Relaxed surfaces of Y2C3N6 (R-3c)

Miller indices refer to the conventional cell with roughly a = 6.5 Å, c = 29.9 Å. A slab's termination, or an adsorbate's site, needn't be the most stable one. Unless it was free, the lattice is the bulk crystal's, which may come from another functional.

A (01-12) slab (12 C, 24 N and 8 Y atoms), relaxed in r2SCAN:
44
Lattice="6.452 0 0 0 10.5888 0 0 0 24.7561" pbc="T T F"
N 5.862 3.132 7.811
N 3.816 8.427 7.811
C 5.5 4.175 8.293
C 4.178 9.469 8.293
N 5.143 5.25 8.815
N 4.534 10.544 8.815
Y 6.359 1.292 8.992
Y 3.319 6.586 8.992
C 1.909 3.633 9.725
N 1.884 4.856 9.683
C 1.317 8.928 9.725
N 1.342 10.15 9.683
N 1.888 2.413 9.768
N 1.338 7.707 9.768
Y 3.214 0.697 10.626
Y 0.012 5.992 10.626
N 5.172 1.985 10.817
N 4.506 7.279 10.817
C 5.512 3.023 11.374
C 4.166 8.317 11.374
N 5.872 4.06 11.9
N 3.806 9.354 11.9
N 2.646 1.234 12.856
N 0.58 6.529 12.856
C 2.286 2.271 13.382
C 0.94 7.566 13.382
N 1.946 3.31 13.939
N 1.28 8.604 13.939
Y 6.44 4.597 14.13
Y 3.238 9.891 14.13
C 5.135 1.661 15.031
N 5.114 2.882 14.988
C 4.543 6.955 15.031
N 4.564 8.176 14.988
N 5.11 0.438 15.073
N 4.568 5.733 15.073
Y 3.133 4.003 15.764
Y 0.093 9.297 15.764
N 1.917 0.044 15.941
N 1.309 5.339 15.941
C 2.274 1.12 16.463
C 0.952 6.414 16.463
N 2.636 2.162 16.945
N 0.59 7.457 16.945

A (11-20) slab (24 C, 48 N and 16 Y atoms), relaxed in r2SCAN:
88
Lattice="10.5888 0 0 -3.9313 10.4608 0 0 0 27.6954" pbc="T T F"
N 2.88 2.489 7.699
C 1.664 2.615 7.69
N 0.448 2.741 7.699
N 1.381 6.999 7.944
N -1.984 8.692 7.944
C 0.388 6.386 8.24
C -0.991 9.305 8.24
N -0.652 5.782 8.572
N 0.049 9.909 8.572
Y 4.366 1.66 9.002
Y -1.037 3.571 9.002
Y -2.567 6.913 9.143
Y 1.964 8.778 9.143
N 6.586 0.583 9.224
N 7.331 4.648 9.224
C 7.559 1.14 9.725
C 6.359 4.091 9.725
N 8.523 1.724 10.203
N 5.394 3.506 10.203
C 4.993 7.846 10.367
N 6.215 7.79 10.384
N 3.771 7.901 10.384
N 3.253 1.65 11.01
N 0.076 3.58 11.01
N -1.518 7.733 11.045
N 0.915 7.959 11.045
C -0.301 7.846 11.058
C 2.227 1.065 11.326
C 1.102 4.165 11.326
N 1.195 0.508 11.665
N 2.134 4.722 11.665
Y 9.792 1.731 12.2
Y 4.126 3.499 12.2
Y 2.633 6.923 12.257
Y -3.236 8.768 12.257
N 4.595 5.71 12.801
N 5.392 9.981 12.801
C 5.598 6.295 13.179
C 4.388 9.396 13.179
N 6.589 6.914 13.534
N 3.397 8.777 13.534
N 5.737 2.58 13.612
C 6.959 2.615 13.596
N 8.181 2.65 13.612
N 0.442 2.58 14.083
C 1.664 2.615 14.1
N 2.887 2.65 14.083
N 1.294 6.914 14.161
N -1.897 8.777 14.161
C 0.304 6.295 14.517
C -0.906 9.396 14.517
N -0.7 5.71 14.895
N 0.097 9.981 14.895
Y 7.928 6.923 15.439
Y 2.059 8.768 15.439
Y 4.497 1.731 15.496
Y -1.169 3.499 15.496
N 6.489 0.508 16.03
N 7.428 4.722 16.03
C 7.521 1.065 16.369
C 6.397 4.165 16.369
N 3.777 7.733 16.65
C 4.993 7.846 16.637
N 6.209 7.959 16.65
N 8.547 1.65 16.685
N 5.37 3.58 16.685
C -0.301 7.846 17.328
N 0.921 7.79 17.311
N -1.524 7.901 17.311
N 3.229 1.724 17.493
N 0.1 3.506 17.493
C 2.265 1.14 17.97
C 1.064 4.091 17.97
N 1.292 0.583 18.471
N 2.037 4.648 18.471
Y 2.728 6.913 18.552
Y 7.259 8.778 18.552
Y 9.66 1.66 18.693
Y 4.257 3.571 18.693
N 4.642 5.782 19.123
N 5.344 9.909 19.123
C 5.682 6.386 19.456
C 4.304 9.305 19.456
N 6.675 6.999 19.752
N 3.311 8.692 19.752
N 8.175 2.489 19.997
C 6.959 2.615 20.006
N 5.743 2.741 19.997
